Relaxed structures from a DFT study of the reaction O-H* + Zr(NEtMe)4 → O-Zr(NEtMe)3* + HNEtMe (first ligand exchange) on hydroxylated monoclinic ZrO2(-111), with 4.5 bridging OH per nm²

They can include metastable forms and reference structures, such as a clean host or a free molecule. Learned potentials proposed many of the starting structures, and made any amorphous part.

A slab (C9H35N3O78Zr37), relaxed in r2SCAN+rVV10 with the first 45 atoms held:
162
Lattice="11.9703 0 0 -4.9808 11.1149 0 0 0 30" pbc="T T F"
H 0.136 2.003 6.001
H 6.455 5.707 6.001
H 0.808 9.414 6
H 7.439 2.711 6.131
H 1.79 6.416 6.131
H -3.862 10.115 6.135
O -0.314 2.757 6.399
O 6.005 6.461 6.4
O 0.357 10.167 6.4
O 7.946 3.331 6.665
O 2.297 7.037 6.664
O -3.355 10.739 6.665
O 10.665 0.424 7.316
O 5.014 4.129 7.315
O -0.636 7.834 7.316
O 4.149 0.677 7.63
O 8.146 0.699 7.563
Zr 9.684 2.355 7.648
O -1.501 4.382 7.631
O 2.496 4.404 7.561
Zr 4.033 6.059 7.648
O -3.155 8.109 7.562
O 4.819 8.087 7.63
Zr -1.617 9.764 7.648
Zr 3.741 2.632 8.046
Zr -1.91 6.337 8.046
Zr 4.411 10.042 8.046
Zr 6.226 0.108 8.101
Zr 0.575 3.813 8.1
Zr 6.894 7.518 8.101
O 1.751 2.014 8.175
O 8.07 5.719 8.178
O 2.42 9.424 8.178
Zr 0.501 0.4 8.405
Zr 6.821 4.106 8.405
Zr 1.17 7.811 8.405
O 5.89 2.14 8.743
O 0.24 5.845 8.743
O 6.559 9.55 8.743
O -0.659 2.231 9.026
O 5.661 5.936 9.027
O 0.01 9.641 9.027
O 8.57 3.07 9.241
O 2.919 6.775 9.241
O -2.731 10.48 9.241
O 3.784 2.985 9.993
O -1.848 6.718 10
O 4.462 10.419 9.976
O 6.669 0.198 10.307
O 1.036 3.89 10.34
O 7.359 7.592 10.315
O 0.251 0.315 10.542
O 6.565 4.022 10.542
O 0.912 7.725 10.547
Zr 5.556 2.029 10.838
Zr 6.236 9.434 10.839
Zr -0.106 5.751 10.887
O -1.399 4.171 11.03
O 4.921 7.879 11.037
O 4.246 0.46 11.081
Zr -0.278 2.331 11.167
Zr 6.045 6.041 11.158
Zr 2.971 7.257 11.245
Zr 0.396 9.746 11.174
Zr 8.622 3.562 11.251
Zr -2.682 10.937 11.287
O 9.734 1.743 11.385
O 4.074 5.425 11.383
O -1.549 9.135 11.434
Zr 8.427 0.174 11.558
Zr 2.771 3.86 11.593
Zr -2.843 7.554 11.611
O 1.784 1.827 11.928
O 8.118 5.586 11.89
O 2.458 9.291 11.855
O 7.292 1.998 12.098
O 1.655 5.705 12.129
O -3.999 9.388 12.085
O 4.557 2.916 12.433
O 5.227 10.389 12.391
O -1.08 6.604 12.503
O -0.242 2.773 13.2
O 6.067 6.42 13.169
O 0.444 10.18 13.217
O 8.962 3.632 13.38
O 3.324 7.371 13.379
O -2.371 10.99 13.553
O 8.09 0.045 13.658
O 2.414 3.737 13.688
O -3.145 7.472 13.728
Zr 7.816 5.476 14.011
Zr 2.2 9.178 13.994
Zr 1.493 1.746 14.054
Zr 7.796 2.088 14.302
Zr 2.108 5.785 14.308
O 0.93 7.589 14.337
Zr 5.221 10.654 14.345
Zr 4.591 3.271 14.365
O 6.595 3.882 14.365
O 6.326 8.827 14.423
Zr -3.664 9.411 14.366
O 0.257 0.139 14.51
Zr -1.05 6.96 14.555
O 5.845 1.491 14.803
O 9.826 1.519 14.759
Zr -1.362 3.524 14.782
O 4.166 5.202 14.756
Zr 4.951 7.251 14.751
Zr -0.568 11.044 14.831
O 0.189 5.188 14.864
O -2.341 5.406 15.048
O 3.321 1.763 15.081
O -1.475 9.043 15.119
O 3.957 9.202 15.152
O 6.738 6.424 15.722
O 1.203 10.021 15.729
O 0.38 2.608 15.778
O 8.669 3.096 16.044
O 3.101 6.847 16.013
H 7.232 7.176 16.1
H 0.874 3.294 16.238
H 1.764 10.595 16.258
H 8.207 3.843 16.441
H 2.71 7.64 16.393
O -3.783 8.954 16.376
H 0.722 8.212 16.907
H 1.808 0.546 16.986
H 1.019 6.483 17.112
N -1.029 7.037 17.106
H 6.115 1.467 17.213
H 8.467 5.799 17.206
N -1.167 10.96 17.192
H -1.087 4.937 17.302
Zr -2.094 8.936 17.263
C 0.376 7.312 17.425
H 2.941 1.783 17.478
C 2.697 0.725 17.597
C -1.434 5.833 17.844
C 9.05 5.729 18.123
H 0.61 10.252 18.064
C 5.65 1.283 18.184
C -0.096 11.078 18.202
H 4.99 2.126 18.398
H 0.54 7.435 18.507
H 6.665 8.673 18.47
H 7.064 10.386 18.507
H 2.425 0.539 18.645
H 8.826 4.77 18.596
H -0.899 5.816 18.805
H 8.723 6.526 18.796
H 6.431 1.276 18.947
C 6.893 9.508 19.134
H -0.539 10.948 19.2
N -2.642 8.962 19.283
H -0.628 8.492 19.727
H 6.021 9.701 19.761
C -3.876 9.205 20.01
C -1.595 8.618 20.225
H 7.865 8.327 20.639
H -3.722 10.037 20.719
H -1.812 7.677 20.755
H -1.458 9.397 20.992

A slab (C9H35N3O78Zr37), relaxed in r2SCAN+rVV10 with the first 45 atoms held:
162
Lattice="11.9703 0 0 -4.9808 11.1149 0 0 0 30" pbc="T T F"
H 0.136 2.003 6.001
H 6.455 5.707 6.001
H 0.808 9.414 6
H 7.439 2.711 6.131
H 1.79 6.416 6.131
H -3.862 10.115 6.135
O -0.314 2.757 6.399
O 6.005 6.461 6.4
O 0.357 10.167 6.4
O 7.946 3.331 6.665
O 2.297 7.037 6.664
O -3.355 10.739 6.665
O 10.665 0.424 7.316
O 5.014 4.129 7.315
O -0.636 7.834 7.316
O 4.149 0.677 7.63
O 8.146 0.699 7.563
Zr 9.684 2.355 7.648
O -1.501 4.382 7.631
O 2.496 4.404 7.561
Zr 4.033 6.059 7.648
O -3.155 8.109 7.562
O 4.819 8.087 7.63
Zr -1.617 9.764 7.648
Zr 3.741 2.632 8.046
Zr -1.91 6.337 8.046
Zr 4.411 10.042 8.046
Zr 6.226 0.108 8.101
Zr 0.575 3.813 8.1
Zr 6.894 7.518 8.101
O 1.751 2.014 8.175
O 8.07 5.719 8.178
O 2.42 9.424 8.178
Zr 0.501 0.4 8.405
Zr 6.821 4.106 8.405
Zr 1.17 7.811 8.405
O 5.89 2.14 8.743
O 0.24 5.845 8.743
O 6.559 9.55 8.743
O -0.659 2.231 9.026
O 5.661 5.936 9.027
O 0.01 9.641 9.027
O 8.57 3.07 9.241
O 2.919 6.775 9.241
O -2.731 10.48 9.241
O 3.786 2.987 9.993
O -1.849 6.72 10
O 4.462 10.42 9.975
O 6.669 0.199 10.306
O 1.036 3.891 10.34
O 7.36 7.591 10.316
O 0.25 0.316 10.542
O 6.566 4.023 10.543
O 0.912 7.724 10.547
Zr 5.555 2.029 10.839
Zr 6.237 9.433 10.839
Zr -0.107 5.752 10.888
O -1.4 4.171 11.029
O 4.921 7.878 11.037
O 4.244 0.46 11.076
Zr -0.278 2.332 11.165
Zr 6.046 6.042 11.159
Zr 2.971 7.254 11.244
Zr 0.396 9.746 11.169
Zr 8.622 3.561 11.253
Zr -2.683 10.936 11.286
O 9.734 1.743 11.386
O 4.076 5.424 11.385
O -1.548 9.136 11.434
Zr 8.427 0.175 11.557
Zr 2.772 3.86 11.594
Zr -2.842 7.556 11.614
O 1.785 1.829 11.926
O 8.118 5.587 11.893
O 2.46 9.289 11.85
O 7.291 1.997 12.101
O 1.655 5.705 12.129
O -4 9.388 12.083
O 4.558 2.912 12.438
O 5.224 10.383 12.391
O -1.08 6.605 12.503
O -0.239 2.778 13.197
O 6.067 6.422 13.173
O 0.448 10.19 13.207
O 8.963 3.632 13.38
O 3.326 7.367 13.379
O -2.37 10.99 13.55
O 8.09 0.046 13.658
O 2.418 3.74 13.688
O -3.146 7.476 13.734
Zr 7.82 5.478 14.012
Zr 2.205 9.176 13.985
Zr 1.495 1.748 14.05
Zr 7.794 2.088 14.308
Zr 2.107 5.785 14.312
O 0.931 7.593 14.34
Zr 5.222 10.654 14.343
Zr 4.595 3.273 14.37
O 6.597 3.884 14.358
O 6.33 8.827 14.436
Zr -3.664 9.416 14.376
O 0.255 0.144 14.492
Zr -1.047 6.962 14.557
O 5.85 1.497 14.843
O 9.827 1.518 14.76
Zr -1.361 3.524 14.78
O 4.166 5.203 14.77
Zr 4.951 7.25 14.754
Zr -0.567 11.042 14.818
O 0.193 5.189 14.866
O -2.337 5.407 15.046
O 3.325 1.761 15.074
O -1.474 9.045 15.115
O 3.958 9.198 15.147
O 6.74 6.419 15.73
O 1.212 10.025 15.705
O 0.383 2.606 15.775
O 8.675 3.098 16.043
O 3.083 6.852 16.017
H 7.23 7.164 16.121
H 0.877 3.294 16.234
H 1.764 10.637 16.2
H 8.215 3.844 16.442
H 2.692 7.654 16.379
O -3.778 9.034 16.397
H 1.848 0.552 16.927
H 0.63 8.367 16.94
N -1.028 7.045 17.081
H 8.527 5.736 17.192
N -1.139 10.967 17.203
H -0.985 4.945 17.257
H 1.062 6.694 17.271
Zr -2.07 8.95 17.264
H 2.971 1.783 17.483
C 0.319 7.469 17.488
C 2.709 0.723 17.578
H 5.493 1.091 17.675
C -1.372 5.817 17.812
H 0.755 10.482 17.946
C 5.011 0.175 18.055
C 9.121 5.643 18.1
H 8.938 4.655 18.53
H 2.383 0.54 18.607
H 0.384 7.668 18.571
H -0.83 5.813 18.769
H 8.772 6.396 18.806
H -4.32 10.031 18.796
H 6.752 7.747 18.964
N -2.657 8.854 19.266
C 4.732 0.355 19.545
C -3.972 9.391 19.613
H 4.176 1.268 19.758
C 6.929 8.332 19.869
H -0.814 10.626 19.943
H 5.683 0.418 20.076
H -0.968 7.982 20.159
H 5.987 8.804 20.158
C -1.993 8.268 20.408
H -3.877 10.041 20.499
H 7.215 7.648 20.67
H -2.493 7.362 20.781
H -1.94 8.973 21.253

A slab (C9H35N3O78Zr37), relaxed in r2SCAN+rVV10 with the first 45 atoms held:
162
Lattice="11.9703 0 0 -4.9808 11.1149 0 0 0 30" pbc="T T F"
H 0.136 2.003 6.001
H 6.455 5.707 6.001
H 0.808 9.414 6
H 7.439 2.71 6.131
H 1.79 6.416 6.131
H -3.862 10.115 6.135
O -0.314 2.757 6.399
O 6.005 6.461 6.4
O 0.357 10.167 6.4
O 7.946 3.331 6.665
O 2.297 7.037 6.664
O -3.355 10.739 6.665
O 10.665 0.424 7.316
O 5.014 4.129 7.315
O -0.636 7.834 7.316
O 4.15 0.677 7.63
O 8.146 0.699 7.563
Zr 9.684 2.355 7.648
O -1.501 4.382 7.631
O 2.496 4.404 7.561
Zr 4.033 6.059 7.648
O -3.154 8.109 7.562
O 4.819 8.087 7.63
Zr -1.617 9.764 7.648
Zr 3.741 2.632 8.046
Zr -1.91 6.337 8.046
Zr 4.411 10.042 8.046
Zr 6.226 0.108 8.101
Zr 0.575 3.813 8.1
Zr 6.894 7.518 8.101
O 1.75 2.014 8.175
O 8.07 5.719 8.178
O 2.42 9.424 8.178
Zr 0.501 0.4 8.405
Zr 6.821 4.106 8.405
Zr 1.17 7.811 8.405
O 5.89 2.14 8.743
O 0.24 5.845 8.743
O 6.559 9.55 8.743
O -0.659 2.231 9.026
O 5.661 5.936 9.027
O 0.01 9.641 9.027
O 8.57 3.07 9.241
O 2.919 6.775 9.241
O -2.731 10.48 9.24
O 3.785 2.988 9.993
O -1.85 6.721 10
O 4.463 10.42 9.976
O 6.669 0.198 10.306
O 1.035 3.89 10.34
O 7.36 7.592 10.316
O 0.25 0.314 10.542
O 6.566 4.023 10.543
O 0.911 7.725 10.546
Zr 5.555 2.029 10.838
Zr 6.238 9.433 10.84
Zr -0.108 5.753 10.888
O -1.4 4.17 11.029
O 4.921 7.878 11.035
O 4.244 0.46 11.079
Zr -0.278 2.331 11.164
Zr 6.045 6.043 11.159
Zr 2.971 7.256 11.244
Zr 0.397 9.747 11.169
Zr 8.622 3.561 11.253
Zr -2.684 10.934 11.288
O 9.734 1.742 11.385
O 4.076 5.425 11.385
O -1.548 9.136 11.434
Zr 8.427 0.174 11.558
Zr 2.771 3.861 11.592
Zr -2.841 7.557 11.616
O 1.785 1.827 11.926
O 8.117 5.588 11.893
O 2.46 9.29 11.852
O 7.291 1.996 12.101
O 1.654 5.707 12.127
O -4.001 9.387 12.089
O 4.558 2.914 12.434
O 5.226 10.381 12.394
O -1.082 6.605 12.501
O -0.24 2.774 13.196
O 6.067 6.427 13.172
O 0.448 10.187 13.208
O 8.962 3.63 13.379
O 3.324 7.369 13.379
O -2.373 10.988 13.553
O 8.09 0.045 13.659
O 2.414 3.741 13.684
O -3.143 7.479 13.738
Zr 1.494 1.749 14.049
Zr 7.818 5.478 14.01
Zr 2.203 9.176 13.989
Zr 7.794 2.086 14.307
Zr 2.103 5.786 14.308
O 0.928 7.592 14.338
Zr 5.223 10.654 14.347
Zr 4.596 3.276 14.365
O 6.597 3.884 14.355
Zr -3.663 9.412 14.391
O 0.259 0.141 14.508
O 6.334 8.828 14.452
Zr -1.05 6.964 14.562
O 5.851 1.498 14.837
O 9.827 1.517 14.761
Zr -1.361 3.524 14.778
O 4.165 5.204 14.766
Zr 4.949 7.249 14.754
Zr -0.569 11.045 14.814
O 0.192 5.185 14.862
O -2.339 5.405 15.04
O 3.326 1.767 15.065
O -1.471 9.051 15.124
O 3.958 9.198 15.148
O 6.735 6.414 15.726
O 1.205 10.021 15.712
O 0.383 2.609 15.773
O 8.676 3.098 16.043
O 3.081 6.85 16.015
H 7.225 7.156 16.124
H 0.874 3.304 16.226
H 1.756 10.619 16.224
H 8.216 3.844 16.441
H 2.688 7.65 16.38
O -3.762 9.001 16.422
H 1.808 0.484 16.871
H 0.646 8.341 16.949
N -1.027 7.036 17.046
H 8.491 5.752 17.155
N -1.154 10.99 17.175
H -1.052 4.935 17.25
H 1.057 6.657 17.257
Zr -2.047 8.957 17.276
H 2.864 1.771 17.417
C 2.654 0.703 17.528
H 5.537 1.085 17.509
C 0.319 7.436 17.477
C -1.412 5.828 17.789
C 4.997 0.26 18.002
H 0.702 10.524 18.028
C 9.074 5.704 18.072
H 2.323 0.519 18.556
H 8.866 4.75 18.563
H 0.365 7.614 18.564
H -0.873 5.821 18.747
H 8.739 6.505 18.733
H 7.554 9.45 18.858
N -2.438 8.897 19.334
C 4.705 0.681 19.438
H 4.188 1.639 19.49
C -3.811 9.187 19.729
H 5.652 0.789 19.971
H -0.878 11.053 19.958
H 7.666 8.334 20.216
H -0.544 8.655 20.169
H -3.851 10.033 20.434
C -1.592 8.663 20.491
H -1.749 6.497 20.629
H -1.686 9.507 21.195
C -1.878 7.375 21.263
H -2.896 7.361 21.657
H -1.196 7.288 22.111

A slab (C9H35N3O78Zr37), relaxed in r2SCAN+rVV10 with the first 45 atoms held:
162
Lattice="11.9703 0 0 -4.9808 11.1149 0 0 0 30" pbc="T T F"
H 0.136 2.003 6.001
H 6.455 5.707 6.001
H 0.808 9.414 6
H 7.439 2.71 6.131
H 1.79 6.416 6.131
H -3.862 10.115 6.135
O -0.314 2.757 6.399
O 6.005 6.461 6.4
O 0.357 10.167 6.4
O 7.946 3.331 6.665
O 2.297 7.037 6.664
O -3.355 10.739 6.665
O 10.665 0.424 7.316
O 5.014 4.129 7.315
O -0.636 7.834 7.316
O 4.15 0.677 7.63
O 8.146 0.699 7.563
Zr 9.684 2.355 7.648
O -1.501 4.382 7.631
O 2.496 4.404 7.561
Zr 4.033 6.059 7.648
O -3.154 8.109 7.562
O 4.819 8.087 7.63
Zr -1.617 9.764 7.648
Zr 3.741 2.632 8.046
Zr -1.91 6.337 8.046
Zr 4.411 10.042 8.046
Zr 6.226 0.108 8.101
Zr 0.575 3.813 8.1
Zr 6.894 7.518 8.101
O 1.75 2.014 8.175
O 8.07 5.719 8.178
O 2.42 9.424 8.178
Zr 0.501 0.4 8.405
Zr 6.821 4.106 8.405
Zr 1.17 7.811 8.405
O 5.89 2.14 8.743
O 0.24 5.845 8.743
O 6.559 9.55 8.743
O -0.659 2.231 9.026
O 5.661 5.936 9.027
O 0.01 9.641 9.027
O 8.57 3.07 9.241
O 2.919 6.775 9.241
O -2.731 10.48 9.24
O 3.801 3.005 9.995
O -1.843 6.754 9.969
O 4.47 10.433 9.99
O 6.683 0.201 10.325
O 1.036 3.894 10.311
O 7.352 7.618 10.314
O 0.248 0.324 10.544
O 6.557 4.014 10.549
O 0.908 7.727 10.541
Zr -0.093 5.738 10.836
Zr 6.229 9.449 10.845
Zr 5.561 2.033 10.855
O 4.248 0.462 11.021
O -1.411 4.162 10.964
O 4.924 7.877 11
Zr -0.287 2.345 11.162
Zr 8.621 3.559 11.249
Zr 6.034 6.053 11.185
Zr 0.392 9.744 11.189
Zr 2.975 7.272 11.257
Zr -2.678 10.973 11.259
O 9.744 1.728 11.428
O 4.098 5.43 11.427
O -1.549 9.139 11.456
Zr 8.422 0.154 11.597
Zr 2.781 3.866 11.58
Zr -2.884 7.574 11.56
O 8.097 5.591 11.845
O 1.78 1.881 11.896
O 2.459 9.295 11.862
O 7.301 1.988 12.127
O 1.665 5.69 12.069
O -3.996 9.427 12.11
O -1.211 6.492 12.4
O 4.549 2.892 12.474
O 5.209 10.29 12.451
O -0.205 2.901 13.18
O 6.107 6.503 13.221
O 0.472 10.304 13.225
O 8.978 3.675 13.373
O 3.423 7.398 13.374
O -2.285 11.094 13.409
O 8.094 0.022 13.71
O 2.472 3.803 13.693
O -3.184 7.495 13.679
O 0.823 7.634 13.743
Zr 1.527 1.824 14.023
Zr 7.862 5.487 13.984
Zr 2.198 9.106 14
O 0.273 0.218 14.241
Zr 7.756 2.085 14.312
O 6.572 3.88 14.275
Zr 2.065 5.876 14.251
Zr -1.062 7.008 14.312
Zr -3.534 9.518 14.325
Zr 4.579 3.329 14.412
Zr 5.27 10.706 14.382
O 9.838 1.561 14.72
Zr -1.361 3.584 14.757
O -1.426 8.955 14.837
Zr -0.688 10.975 14.766
O 5.845 1.479 14.923
O 0.194 5.302 14.858
Zr 5.019 7.255 14.903
O 6.528 8.937 14.858
O 4.098 5.308 14.976
O 3.326 1.804 15.115
O -2.313 5.48 15.08
O 4.014 9.213 15.2
O 6.841 6.247 15.7
O 2.376 7.334 15.718
O 0.378 2.625 15.752
O 1.251 9.96 15.872
O 8.676 3.16 16.007
O -2.676 10.574 16.034
H 1.649 10.832 16.034
H 0.883 3.251 16.281
H 7.32 6.81 16.313
H 1.838 0.208 16.424
H 8.216 3.913 16.396
H 5.544 10.71 17.003
H 9.686 1.147 17.239
Zr 2.835 8.671 17.151
N 4.72 7.399 17.267
H 3.452 5.727 17.398
H 6.337 8.732 17.365
H 6.644 1.383 17.512
H 0.762 6.465 17.462
C 9.828 0.144 17.655
H 5.14 5.364 17.756
N 3.625 10.51 17.82
C 4.348 6.115 17.88
C 5.803 8.062 18.045
H 7.283 6.415 18.125
H 7.995 2.114 18.37
C 7.188 1.387 18.462
C 0.838 6.721 18.521
H 10.366 0.252 18.612
N 1.769 7.818 18.707
C 6.815 7.165 18.764
H 5.362 8.71 18.818
C 2.736 11.111 18.807
H -0.173 6.961 18.876
H 1.87 10.447 18.941
H 4.137 6.22 18.952
H 1.169 5.821 19.065
H 6.503 1.73 19.241
H 7.603 7.797 19.177
H 6.356 6.628 19.595
H 8.215 0.044 19.793
C 2.049 8.073 20.111
H 2.882 8.783 20.181
H 0.479 9.53 20.464
H 2.404 7.143 20.587
C 0.866 8.613 20.912
H 0.051 7.89 20.954
H 1.168 8.832 21.938
